Relaxed structures from a DFT study of an adlayer of atomic Rh on Rh(111)

They can include metastable forms and reference structures, such as a clean host or a free molecule. Learned potentials proposed many of the starting structures, and made any amorphous part.

A slab (Rh72), relaxed in rev-vdW-DF2 with the first 32 atoms held:
72
Lattice="10.7803 0 0 -5.3901 9.336 0 0 0 22.5" pbc="T T F"
Rh 0 1.556 6
Rh 2.695 1.556 6
Rh 5.39 1.556 6
Rh 8.085 1.556 6
Rh -1.347 3.89 6
Rh 1.347 3.89 6
Rh 4.043 3.89 6
Rh 6.738 3.89 6
Rh -2.695 6.224 6
Rh 0 6.224 6
Rh 2.695 6.224 6
Rh 5.39 6.224 6
Rh -4.043 8.558 6
Rh -1.348 8.558 6
Rh 1.348 8.558 6
Rh 4.043 8.558 6
Rh 1.347 0.778 8.2
Rh 4.043 0.778 8.2
Rh 6.738 0.778 8.2
Rh 9.433 0.778 8.2
Rh 0 3.112 8.2
Rh 2.695 3.112 8.2
Rh 5.39 3.112 8.2
Rh 8.085 3.112 8.2
Rh -1.347 5.446 8.2
Rh 1.347 5.446 8.2
Rh 4.043 5.446 8.2
Rh 6.738 5.446 8.2
Rh -2.695 7.78 8.2
Rh 0 7.78 8.2
Rh 2.695 7.78 8.2
Rh 5.39 7.78 8.2
Rh 5.388 0.002 10.382
Rh 1.337 2.331 10.381
Rh 4.04 2.334 10.392
Rh 6.742 2.338 10.369
Rh 9.43 2.328 10.395
Rh -0.005 4.668 10.374
Rh 2.697 4.668 10.392
Rh 5.39 4.67 10.365
Rh 8.08 4.67 10.382
Rh -1.356 7.001 10.381
Rh 1.346 7.008 10.39
Rh 4.038 7.006 10.386
Rh 6.725 7.006 10.389
Rh -2.706 9.332 10.379
Rh 2.696 9.332 10.371
Rh 5.384 9.334 10.386
Rh 5.374 6.204 12.53
Rh 4.018 8.563 12.534
Rh 5.362 1.546 12.586
Rh 0.002 1.611 12.594
Rh 2.676 1.554 12.602
Rh 8.083 1.596 12.573
Rh -1.348 3.904 12.563
Rh 1.331 3.9 12.561
Rh 3.99 3.854 12.61
Rh 6.77 3.879 12.569
Rh -2.669 6.231 12.589
Rh -0.019 6.231 12.556
Rh 2.635 6.2 12.593
Rh -4.006 8.539 12.589
Rh 1.293 8.549 12.61
Rh -1.355 8.557 12.56
Rh 1.221 0.688 14.642
Rh 6.83 0.861 14.649
Rh 5.539 3.154 14.64
Rh 6.663 5.481 14.637
Rh 9.425 0.71 14.65
Rh 4.07 5.485 14.669
Rh 5.389 7.735 14.671
Rh 2.739 7.797 14.662

A slab (Rh72), relaxed in rev-vdW-DF2 with the first 32 atoms held:
72
Lattice="10.7803 0 0 -5.3901 9.336 0 0 0 22.5" pbc="T T F"
Rh 0 1.556 6
Rh 2.695 1.556 6
Rh 5.39 1.556 6
Rh 8.085 1.556 6
Rh -1.347 3.89 6
Rh 1.347 3.89 6
Rh 4.043 3.89 6
Rh 6.738 3.89 6
Rh -2.695 6.224 6
Rh 0 6.224 6
Rh 2.695 6.224 6
Rh 5.39 6.224 6
Rh -4.043 8.558 6
Rh -1.348 8.558 6
Rh 1.348 8.558 6
Rh 4.043 8.558 6
Rh 1.347 0.778 8.2
Rh 4.043 0.778 8.2
Rh 6.738 0.778 8.2
Rh 9.433 0.778 8.2
Rh 0 3.112 8.2
Rh 2.695 3.112 8.2
Rh 5.39 3.112 8.2
Rh 8.085 3.112 8.2
Rh -1.347 5.446 8.2
Rh 1.347 5.446 8.2
Rh 4.043 5.446 8.2
Rh 6.738 5.446 8.2
Rh -2.695 7.78 8.2
Rh 0 7.78 8.2
Rh 2.695 7.78 8.2
Rh 5.39 7.78 8.2
Rh 2.689 0.004 10.382
Rh 5.389 0.001 10.399
Rh 8.083 0.004 10.381
Rh 10.776 0.003 10.391
Rh -1.349 2.347 10.391
Rh 1.343 2.347 10.388
Rh 4.039 2.34 10.379
Rh 6.738 2.341 10.376
Rh -0.002 4.671 10.38
Rh 2.697 4.669 10.39
Rh 5.387 4.668 10.382
Rh 8.08 4.669 10.39
Rh -1.351 6.998 10.364
Rh 1.344 6.998 10.366
Rh 4.043 7.003 10.377
Rh 6.731 7.003 10.379
Rh -2.69 6.228 12.533
Rh 2.678 6.228 12.534
Rh 5.382 6.207 12.53
Rh -0.008 1.582 12.557
Rh 2.677 1.563 12.56
Rh 5.383 1.551 12.591
Rh 8.087 1.562 12.563
Rh 3.999 3.849 12.586
Rh 6.767 3.849 12.583
Rh -1.344 3.879 12.612
Rh 1.33 3.879 12.615
Rh -0.009 6.292 12.554
Rh -4.056 8.612 12.596
Rh -1.359 8.588 12.592
Rh 1.339 8.584 12.592
Rh 4.035 8.612 12.597
Rh 5.39 3.264 14.644
Rh -1.263 5.549 14.636
Rh 1.262 5.553 14.636
Rh 5.392 7.652 14.644
Rh 3.985 5.399 14.666
Rh 6.798 5.399 14.669
Rh -2.784 7.681 14.667
Rh 2.784 7.678 14.669

A slab (Rh74), relaxed in rev-vdW-DF2 with the first 32 atoms held:
74
Lattice="10.7803 0 0 -5.3901 9.336 0 0 0 22.5" pbc="T T F"
Rh 0 1.556 6
Rh 2.695 1.556 6
Rh 5.39 1.556 6
Rh 8.085 1.556 6
Rh -1.347 3.89 6
Rh 1.347 3.89 6
Rh 4.043 3.89 6
Rh 6.738 3.89 6
Rh -2.695 6.224 6
Rh 0 6.224 6
Rh 2.695 6.224 6
Rh 5.39 6.224 6
Rh -4.043 8.558 6
Rh -1.348 8.558 6
Rh 1.348 8.558 6
Rh 4.043 8.558 6
Rh 1.347 0.778 8.2
Rh 4.043 0.778 8.2
Rh 6.738 0.778 8.2
Rh 9.433 0.778 8.2
Rh 0 3.112 8.2
Rh 2.695 3.112 8.2
Rh 5.39 3.112 8.2
Rh 8.085 3.112 8.2
Rh -1.347 5.446 8.2
Rh 1.347 5.446 8.2
Rh 4.043 5.446 8.2
Rh 6.738 5.446 8.2
Rh -2.695 7.78 8.2
Rh 0 7.78 8.2
Rh 2.695 7.78 8.2
Rh 5.39 7.78 8.2
Rh 2.691 0.003 10.38
Rh 5.393 0.001 10.379
Rh 1.35 2.338 10.388
Rh 4.041 2.341 10.374
Rh 6.732 2.336 10.387
Rh 9.43 2.336 10.372
Rh 0.003 4.673 10.392
Rh 2.698 4.671 10.395
Rh 5.384 4.672 10.396
Rh 8.081 4.672 10.387
Rh -1.347 6.999 10.379
Rh 1.352 6.999 10.37
Rh 4.041 6.998 10.396
Rh 6.731 7 10.374
Rh 2.692 9.331 10.392
Rh 5.388 9.332 10.388
Rh 2.673 6.237 12.549
Rh 2.643 1.549 12.603
Rh 5.421 1.549 12.605
Rh -0.02 1.568 12.559
Rh 8.083 1.562 12.565
Rh -1.354 3.889 12.565
Rh 1.299 3.867 12.597
Rh 4.034 3.875 12.55
Rh 6.778 3.866 12.593
Rh -2.674 6.201 12.605
Rh -0.033 6.204 12.603
Rh 5.399 6.239 12.55
Rh -4.063 8.606 12.603
Rh -1.358 8.564 12.568
Rh 1.348 8.596 12.603
Rh 4.038 8.612 12.597
Rh 4.04 0.795 14.662
Rh 2.748 3.153 14.678
Rh 5.341 3.151 14.677
Rh 4.042 5.446 14.708
Rh 1.408 5.469 14.679
Rh 6.679 5.468 14.677
Rh 2.705 7.717 14.679
Rh 5.381 7.714 14.678
Rh -2.713 7.776 14.662
Rh 0.014 7.773 14.665

A slab (Rh74), relaxed in rev-vdW-DF2 with the first 32 atoms held:
74
Lattice="10.7803 0 0 -5.3901 9.336 0 0 0 22.5" pbc="T T F"
Rh 0 1.556 6
Rh 2.695 1.556 6
Rh 5.39 1.556 6
Rh 8.085 1.556 6
Rh -1.347 3.89 6
Rh 1.347 3.89 6
Rh 4.043 3.89 6
Rh 6.738 3.89 6
Rh -2.695 6.224 6
Rh 0 6.224 6
Rh 2.695 6.224 6
Rh 5.39 6.224 6
Rh -4.043 8.558 6
Rh -1.348 8.558 6
Rh 1.348 8.558 6
Rh 4.043 8.558 6
Rh 1.347 0.778 8.2
Rh 4.043 0.778 8.2
Rh 6.738 0.778 8.2
Rh 9.433 0.778 8.2
Rh 0 3.112 8.2
Rh 2.695 3.112 8.2
Rh 5.39 3.112 8.2
Rh 8.085 3.112 8.2
Rh -1.347 5.446 8.2
Rh 1.347 5.446 8.2
Rh 4.043 5.446 8.2
Rh 6.738 5.446 8.2
Rh -2.695 7.78 8.2
Rh 0 7.78 8.2
Rh 2.695 7.78 8.2
Rh 5.39 7.78 8.2
Rh 2.69 0.003 10.379
Rh -1.353 2.344 10.38
Rh 1.347 2.343 10.385
Rh 4.044 2.341 10.377
Rh 6.731 2.34 10.392
Rh -2.695 4.669 10.384
Rh 0.004 4.668 10.398
Rh 2.695 4.666 10.393
Rh 5.385 4.669 10.397
Rh -1.348 7.002 10.379
Rh 1.35 6.998 10.384
Rh 4.037 6.998 10.384
Rh 6.734 6.998 10.375
Rh 0.003 9.334 10.382
Rh 2.691 9.334 10.389
Rh 5.384 9.335 10.386
Rh -2.698 6.224 12.544
Rh 5.39 6.22 12.549
Rh -0.028 1.569 12.555
Rh 2.649 1.554 12.578
Rh 5.409 1.563 12.611
Rh 8.07 1.578 12.558
Rh -1.362 3.877 12.622
Rh 1.306 3.858 12.623
Rh 4.078 3.854 12.589
Rh 6.742 3.867 12.61
Rh 0.006 6.222 12.553
Rh 2.688 6.209 12.551
Rh -4.08 8.605 12.591
Rh -1.354 8.594 12.554
Rh 1.357 8.604 12.603
Rh 4.028 8.606 12.605
Rh 3.924 0.799 14.662
Rh 2.812 3.147 14.656
Rh 1.322 5.443 14.704
Rh 4.059 5.414 14.688
Rh 6.779 5.517 14.674
Rh -1.344 5.559 14.674
Rh 2.69 7.675 14.671
Rh 5.361 7.695 14.679
Rh -2.7 7.815 14.683
Rh 0.008 7.812 14.691

A slab (Rh74), relaxed in rev-vdW-DF2 with the first 32 atoms held:
74
Lattice="10.7803 0 0 -5.3901 9.336 0 0 0 22.5" pbc="T T F"
Rh 0 1.556 6
Rh 2.695 1.556 6
Rh 5.39 1.556 6
Rh 8.085 1.556 6
Rh -1.347 3.89 6
Rh 1.347 3.89 6
Rh 4.043 3.89 6
Rh 6.738 3.89 6
Rh -2.695 6.224 6
Rh 0 6.224 6
Rh 2.695 6.224 6
Rh 5.39 6.224 6
Rh -4.043 8.558 6
Rh -1.348 8.558 6
Rh 1.348 8.558 6
Rh 4.043 8.558 6
Rh 1.347 0.778 8.2
Rh 4.043 0.778 8.2
Rh 6.738 0.778 8.2
Rh 9.433 0.778 8.2
Rh 0 3.112 8.2
Rh 2.695 3.112 8.2
Rh 5.39 3.112 8.2
Rh 8.085 3.112 8.2
Rh -1.347 5.446 8.2
Rh 1.347 5.446 8.2
Rh 4.043 5.446 8.2
Rh 6.738 5.446 8.2
Rh -2.695 7.78 8.2
Rh 0 7.78 8.2
Rh 2.695 7.78 8.2
Rh 5.39 7.78 8.2
Rh -0.001 0.001 10.388
Rh 2.696 0.002 10.397
Rh 5.389 0.003 10.397
Rh 8.082 0 10.388
Rh -1.349 2.338 10.384
Rh 1.349 2.338 10.386
Rh 4.041 2.34 10.38
Rh 6.734 2.337 10.384
Rh 0.003 4.669 10.388
Rh 2.696 4.67 10.392
Rh 5.386 4.669 10.392
Rh 8.079 4.668 10.389
Rh -1.349 6.999 10.368
Rh 1.346 7 10.373
Rh 4.04 7.002 10.382
Rh 6.735 7 10.373
Rh -2.7 6.228 12.538
Rh -0.007 6.229 12.538
Rh 2.685 6.236 12.542
Rh 5.389 6.236 12.542
Rh -0.017 1.562 12.567
Rh 2.68 1.557 12.619
Rh 5.384 1.558 12.619
Rh 8.084 1.561 12.568
Rh -1.353 3.855 12.602
Rh 1.297 3.86 12.591
Rh 4.037 3.879 12.554
Rh 6.776 3.858 12.59
Rh -4.055 8.607 12.604
Rh -1.355 8.614 12.601
Rh 1.344 8.605 12.607
Rh 4.034 8.605 12.61
Rh 2.715 3.23 14.672
Rh 5.37 3.232 14.675
Rh 1.32 5.434 14.678
Rh 6.769 5.433 14.679
Rh -1.346 5.48 14.663
Rh 4.043 5.459 14.698
Rh -2.705 7.695 14.676
Rh 0.011 7.698 14.678
Rh 2.701 7.698 14.679
Rh 5.386 7.696 14.676

A slab (Rh74), relaxed in rev-vdW-DF2 with the first 32 atoms held:
74
Lattice="10.7803 0 0 -5.3901 9.336 0 0 0 22.5" pbc="T T F"
Rh 0 1.556 6
Rh 2.695 1.556 6
Rh 5.39 1.556 6
Rh 8.085 1.556 6
Rh -1.347 3.89 6
Rh 1.347 3.89 6
Rh 4.043 3.89 6
Rh 6.738 3.89 6
Rh -2.695 6.224 6
Rh 0 6.224 6
Rh 2.695 6.224 6
Rh 5.39 6.224 6
Rh -4.043 8.558 6
Rh -1.348 8.558 6
Rh 1.348 8.558 6
Rh 4.043 8.558 6
Rh 1.347 0.778 8.2
Rh 4.043 0.778 8.2
Rh 6.738 0.778 8.2
Rh 9.433 0.778 8.2
Rh 0 3.112 8.2
Rh 2.695 3.112 8.2
Rh 5.39 3.112 8.2
Rh 8.085 3.112 8.2
Rh -1.347 5.446 8.2
Rh 1.347 5.446 8.2
Rh 4.043 5.446 8.2
Rh 6.738 5.446 8.2
Rh -2.695 7.78 8.2
Rh 0 7.78 8.2
Rh 2.695 7.78 8.2
Rh 5.39 7.78 8.2
Rh 2.688 0.007 10.388
Rh 5.39 0.006 10.377
Rh 10.775 0.001 10.384
Rh -1.347 2.339 10.379
Rh 1.351 2.342 10.399
Rh 4.042 2.342 10.385
Rh 6.732 2.336 10.383
Rh 0.005 4.668 10.383
Rh 2.694 4.669 10.396
Rh 5.379 4.667 10.393
Rh 8.081 4.666 10.384
Rh -1.348 7.004 10.372
Rh 1.353 6.997 10.38
Rh 4.037 6.997 10.389
Rh 6.734 7 10.376
Rh 2.694 9.331 10.389
Rh -2.701 6.216 12.538
Rh 0.011 6.228 12.548
Rh 5.389 6.232 12.546
Rh 5.431 1.54 12.601
Rh 8.09 1.548 12.554
Rh -0.023 1.567 12.567
Rh 2.642 1.555 12.612
Rh -1.359 3.867 12.606
Rh 1.293 3.87 12.613
Rh 4.023 3.886 12.557
Rh 6.77 3.856 12.591
Rh 2.687 6.274 12.617
Rh -4.075 8.606 12.587
Rh -1.36 8.594 12.551
Rh 1.363 8.575 12.601
Rh 4.023 8.573 12.609
Rh 4.069 0.808 14.662
Rh 5.333 3.143 14.676
Rh 2.747 3.196 14.697
Rh 1.343 5.444 14.664
Rh 4.081 5.449 14.693
Rh 6.781 5.405 14.685
Rh -1.343 5.507 14.671
Rh 5.444 7.671 14.669
Rh -2.705 7.768 14.671
Rh -0.077 7.781 14.682

A slab (Rh76), relaxed in rev-vdW-DF2 with the first 32 atoms held:
76
Lattice="10.7803 0 0 -5.3901 9.336 0 0 0 22.5" pbc="T T F"
Rh 0 1.556 6
Rh 2.695 1.556 6
Rh 5.39 1.556 6
Rh 8.085 1.556 6
Rh -1.347 3.89 6
Rh 1.347 3.89 6
Rh 4.043 3.89 6
Rh 6.738 3.89 6
Rh -2.695 6.224 6
Rh 0 6.224 6
Rh 2.695 6.224 6
Rh 5.39 6.224 6
Rh -4.043 8.558 6
Rh -1.348 8.558 6
Rh 1.348 8.558 6
Rh 4.043 8.558 6
Rh 1.347 0.778 8.2
Rh 4.043 0.778 8.2
Rh 6.738 0.778 8.2
Rh 9.433 0.778 8.2
Rh 0 3.112 8.2
Rh 2.695 3.112 8.2
Rh 5.39 3.112 8.2
Rh 8.085 3.112 8.2
Rh -1.347 5.446 8.2
Rh 1.347 5.446 8.2
Rh 4.043 5.446 8.2
Rh 6.738 5.446 8.2
Rh -2.695 7.78 8.2
Rh 0 7.78 8.2
Rh 2.695 7.78 8.2
Rh 5.39 7.78 8.2
Rh 2.689 0.004 10.389
Rh 5.39 0.002 10.38
Rh 1.347 2.339 10.389
Rh 4.045 2.339 10.38
Rh 6.738 2.337 10.388
Rh 9.428 2.337 10.389
Rh 0.002 4.668 10.385
Rh 2.696 4.668 10.391
Rh 5.387 4.67 10.4
Rh 8.083 4.666 10.388
Rh -1.35 7.002 10.38
Rh 1.348 7.002 10.384
Rh 4.043 7.001 10.391
Rh 6.735 6.997 10.38
Rh 2.696 9.334 10.385
Rh 5.386 9.334 10.389
Rh -0.025 1.57 12.567
Rh 2.643 1.557 12.605
Rh 5.391 1.564 12.561
Rh 8.099 1.57 12.611
Rh -1.352 3.871 12.611
Rh 1.308 3.868 12.617
Rh 4.038 3.885 12.559
Rh 6.775 3.868 12.616
Rh -2.702 6.22 12.561
Rh 0 6.212 12.562
Rh 2.698 6.222 12.564
Rh 5.392 6.231 12.559
Rh -4.07 8.603 12.605
Rh -1.379 8.576 12.562
Rh 1.358 8.564 12.562
Rh 4.042 8.603 12.617
Rh 6.672 0.729 14.69
Rh 4.042 0.783 14.706
Rh 5.391 3.098 14.705
Rh 2.765 3.173 14.695
Rh 4.069 5.431 14.722
Rh -1.338 5.528 14.69
Rh 1.349 5.462 14.703
Rh 6.751 5.452 14.705
Rh 5.372 7.689 14.695
Rh -2.7 7.778 14.706
Rh -0.021 7.792 14.732
Rh 2.682 7.771 14.703

A slab (Rh76), relaxed in rev-vdW-DF2 with the first 32 atoms held:
76
Lattice="10.7803 0 0 -5.3901 9.336 0 0 0 22.5" pbc="T T F"
Rh 0 1.556 6
Rh 2.695 1.556 6
Rh 5.39 1.556 6
Rh 8.085 1.556 6
Rh -1.347 3.89 6
Rh 1.347 3.89 6
Rh 4.043 3.89 6
Rh 6.738 3.89 6
Rh -2.695 6.224 6
Rh 0 6.224 6
Rh 2.695 6.224 6
Rh 5.39 6.224 6
Rh -4.043 8.558 6
Rh -1.348 8.558 6
Rh 1.348 8.558 6
Rh 4.043 8.558 6
Rh 1.347 0.778 8.2
Rh 4.043 0.778 8.2
Rh 6.738 0.778 8.2
Rh 9.433 0.778 8.2
Rh 0 3.112 8.2
Rh 2.695 3.112 8.2
Rh 5.39 3.112 8.2
Rh 8.085 3.112 8.2
Rh -1.347 5.446 8.2
Rh 1.347 5.446 8.2
Rh 4.043 5.446 8.2
Rh 6.738 5.446 8.2
Rh -2.695 7.78 8.2
Rh 0 7.78 8.2
Rh 2.695 7.78 8.2
Rh 5.39 7.78 8.2
Rh 2.691 0.001 10.387
Rh 5.391 -0.001 10.377
Rh 8.087 0.003 10.397
Rh 1.346 2.337 10.39
Rh 4.042 2.336 10.382
Rh 6.735 2.334 10.382
Rh 9.428 2.335 10.386
Rh -2.699 4.672 10.389
Rh -0.003 4.667 10.4
Rh 2.693 4.673 10.383
Rh 5.389 4.67 10.405
Rh -4.042 7.003 10.382
Rh -1.346 6.996 10.387
Rh 1.353 7.003 10.374
Rh 4.045 6.999 10.391
Rh -5.39 9.333 10.395
Rh 8.115 1.55 12.607
Rh -0.009 1.568 12.58
Rh 2.646 1.558 12.61
Rh 5.374 1.554 12.554
Rh -1.351 3.89 12.621
Rh 1.306 3.877 12.614
Rh 4.022 3.887 12.557
Rh 6.743 3.883 12.559
Rh -2.665 6.206 12.623
Rh -0.024 6.198 12.609
Rh 2.691 6.235 12.555
Rh 5.401 6.247 12.555
Rh -4.055 8.61 12.614
Rh -1.371 8.552 12.571
Rh 1.351 8.56 12.56
Rh 4.06 8.601 12.609
Rh 4.052 0.759 14.703
Rh 6.704 0.763 14.7
Rh 5.37 3.099 14.714
Rh 7.971 3.102 14.693
Rh 2.762 3.151 14.696
Rh 6.708 5.422 14.704
Rh 1.439 5.496 14.688
Rh 4.059 5.456 14.719
Rh 5.412 7.692 14.7
Rh -2.715 7.78 14.675
Rh 0.012 7.794 14.712
Rh 2.696 7.799 14.701

A slab (Rh76), relaxed in rev-vdW-DF2 with the first 32 atoms held:
76
Lattice="10.7803 0 0 -5.3901 9.336 0 0 0 22.5" pbc="T T F"
Rh 0 1.556 6
Rh 2.695 1.556 6
Rh 5.39 1.556 6
Rh 8.085 1.556 6
Rh -1.347 3.89 6
Rh 1.347 3.89 6
Rh 4.043 3.89 6
Rh 6.738 3.89 6
Rh -2.695 6.224 6
Rh 0 6.224 6
Rh 2.695 6.224 6
Rh 5.39 6.224 6
Rh -4.043 8.558 6
Rh -1.348 8.558 6
Rh 1.348 8.558 6
Rh 4.043 8.558 6
Rh 1.347 0.778 8.2
Rh 4.043 0.778 8.2
Rh 6.738 0.778 8.2
Rh 9.433 0.778 8.2
Rh 0 3.112 8.2
Rh 2.695 3.112 8.2
Rh 5.39 3.112 8.2
Rh 8.085 3.112 8.2
Rh -1.347 5.446 8.2
Rh 1.347 5.446 8.2
Rh 4.043 5.446 8.2
Rh 6.738 5.446 8.2
Rh -2.695 7.78 8.2
Rh 0 7.78 8.2
Rh 2.695 7.78 8.2
Rh 5.39 7.78 8.2
Rh 2.687 0.005 10.383
Rh 5.389 0.001 10.381
Rh 8.088 0.004 10.384
Rh 1.349 2.338 10.397
Rh 4.044 2.336 10.384
Rh 6.735 2.336 10.383
Rh 9.427 2.338 10.399
Rh -0.002 4.664 10.384
Rh 2.695 4.671 10.384
Rh 5.388 4.67 10.412
Rh 8.083 4.669 10.383
Rh -1.348 7.003 10.381
Rh 1.346 7.003 10.381
Rh 4.04 7.001 10.384
Rh 6.737 7 10.384
Rh 5.387 9.333 10.397
Rh 2.653 1.546 12.601
Rh 8.112 1.549 12.603
Rh -0.006 1.56 12.584
Rh 5.384 1.551 12.566
Rh -1.328 3.87 12.603
Rh 1.314 3.871 12.605
Rh 4.026 3.889 12.565
Rh 6.737 3.89 12.569
Rh -2.694 6.232 12.566
Rh -0.005 6.242 12.588
Rh 2.681 6.232 12.567
Rh 5.383 6.239 12.565
Rh -4.055 8.6 12.601
Rh -1.345 8.557 12.586
Rh 1.33 8.553 12.588
Rh 4.043 8.597 12.605
Rh 4.028 0.743 14.689
Rh 6.748 0.749 14.688
Rh 2.765 3.149 14.695
Rh 5.388 3.101 14.734
Rh 8.015 3.153 14.698
Rh 4.037 5.449 14.734
Rh -1.317 5.452 14.688
Rh 1.315 5.451 14.69
Rh 6.746 5.454 14.734
Rh 5.393 7.701 14.694
Rh -2.671 7.81 14.689
Rh 2.674 7.806 14.69

A slab (Rh76), relaxed in rev-vdW-DF2 with the first 32 atoms held:
76
Lattice="10.7803 0 0 -5.3901 9.336 0 0 0 22.5" pbc="T T F"
Rh 0 1.556 6
Rh 2.695 1.556 6
Rh 5.39 1.556 6
Rh 8.085 1.556 6
Rh -1.347 3.89 6
Rh 1.347 3.89 6
Rh 4.043 3.89 6
Rh 6.738 3.89 6
Rh -2.695 6.224 6
Rh 0 6.224 6
Rh 2.695 6.224 6
Rh 5.39 6.224 6
Rh -4.043 8.558 6
Rh -1.348 8.558 6
Rh 1.348 8.558 6
Rh 4.043 8.558 6
Rh 1.347 0.778 8.2
Rh 4.043 0.778 8.2
Rh 6.738 0.778 8.2
Rh 9.433 0.778 8.2
Rh 0 3.112 8.2
Rh 2.695 3.112 8.2
Rh 5.39 3.112 8.2
Rh 8.085 3.112 8.2
Rh -1.347 5.446 8.2
Rh 1.347 5.446 8.2
Rh 4.043 5.446 8.2
Rh 6.738 5.446 8.2
Rh -2.695 7.78 8.2
Rh 0 7.78 8.2
Rh 2.695 7.78 8.2
Rh 5.39 7.78 8.2
Rh 2.698 0.002 10.39
Rh 5.389 0.001 10.383
Rh 8.081 0 10.383
Rh 10.778 0.001 10.39
Rh -1.35 2.337 10.383
Rh 1.347 2.334 10.388
Rh 4.048 2.339 10.383
Rh 6.739 2.333 10.402
Rh -0.004 4.668 10.389
Rh 2.693 4.67 10.373
Rh 5.389 4.661 10.383
Rh 8.084 4.668 10.383
Rh -1.355 7.006 10.402
Rh 1.346 7.005 10.389
Rh 4.043 7.002 10.388
Rh 6.737 6.999 10.39
Rh 0.015 1.535 12.607
Rh 2.678 1.539 12.594
Rh 5.38 1.595 12.592
Rh 8.083 1.558 12.556
Rh -1.362 3.904 12.557
Rh 1.348 3.882 12.568
Rh 4.054 3.883 12.591
Rh 6.699 3.879 12.592
Rh -0.025 6.238 12.573
Rh 2.701 6.228 12.568
Rh 5.396 6.247 12.594
Rh -2.722 6.266 12.632
Rh -4.051 8.563 12.577
Rh -1.397 8.561 12.632
Rh 1.328 8.563 12.557
Rh 4.068 8.555 12.607
Rh 6.743 0.767 14.695
Rh 9.365 0.817 14.695
Rh 4.131 0.874 14.67
Rh 0.002 3.133 14.707
Rh 2.714 3.105 14.689
Rh 8.098 3.113 14.695
Rh 6.699 5.321 14.67
Rh -1.329 5.427 14.712
Rh 1.349 5.445 14.743
Rh 4.058 5.433 14.689
Rh 0.025 7.773 14.712
Rh 2.678 7.768 14.707

A slab (Rh78), relaxed in rev-vdW-DF2 with the first 32 atoms held:
78
Lattice="10.7803 0 0 -5.3901 9.336 0 0 0 22.5" pbc="T T F"
Rh 0 1.556 6
Rh 2.695 1.556 6
Rh 5.39 1.556 6
Rh 8.085 1.556 6
Rh -1.347 3.89 6
Rh 1.347 3.89 6
Rh 4.043 3.89 6
Rh 6.738 3.89 6
Rh -2.695 6.224 6
Rh 0 6.224 6
Rh 2.695 6.224 6
Rh 5.39 6.224 6
Rh -4.043 8.558 6
Rh -1.348 8.558 6
Rh 1.348 8.558 6
Rh 4.043 8.558 6
Rh 1.347 0.778 8.2
Rh 4.043 0.778 8.2
Rh 6.738 0.778 8.2
Rh 9.433 0.778 8.2
Rh 0 3.112 8.2
Rh 2.695 3.112 8.2
Rh 5.39 3.112 8.2
Rh 8.085 3.112 8.2
Rh -1.347 5.446 8.2
Rh 1.347 5.446 8.2
Rh 4.043 5.446 8.2
Rh 6.738 5.446 8.2
Rh -2.695 7.78 8.2
Rh 0 7.78 8.2
Rh 2.695 7.78 8.2
Rh 5.39 7.78 8.2
Rh 2.696 -0.001 10.388
Rh -1.348 2.334 10.392
Rh 1.347 2.334 10.386
Rh 4.04 2.334 10.394
Rh 6.736 2.335 10.403
Rh -0.003 4.669 10.387
Rh 2.696 4.669 10.386
Rh 5.391 4.666 10.381
Rh 8.081 4.667 10.382
Rh -4.044 7.005 10.4
Rh -1.354 7.005 10.393
Rh 1.347 7.004 10.384
Rh 4.047 7.003 10.393
Rh 0 9.335 10.389
Rh 2.693 9.334 10.389
Rh 5.386 9.335 10.39
Rh -0.007 1.55 12.575
Rh 2.691 1.547 12.576
Rh 5.384 1.543 12.574
Rh 8.08 1.545 12.573
Rh -1.361 3.901 12.571
Rh 1.342 3.901 12.575
Rh 4.044 3.898 12.573
Rh 6.732 3.898 12.569
Rh -0.023 6.237 12.578
Rh 2.702 6.232 12.579
Rh -2.714 6.264 12.617
Rh 5.398 6.259 12.618
Rh -1.39 8.545 12.625
Rh 4.071 8.547 12.627
Rh -4.051 8.553 12.624
Rh 1.341 8.561 12.568
Rh 4.044 0.8 14.719
Rh 6.736 0.76 14.738
Rh 9.425 0.799 14.72
Rh 1.343 0.873 14.711
Rh -0.002 3.129 14.738
Rh 2.694 3.131 14.739
Rh 5.39 3.093 14.733
Rh 8.085 3.094 14.734
Rh 6.738 5.347 14.707
Rh -1.338 5.429 14.718
Rh 4.037 5.433 14.715
Rh 1.345 5.461 14.75
Rh 0.025 7.777 14.719
Rh 2.671 7.779 14.718
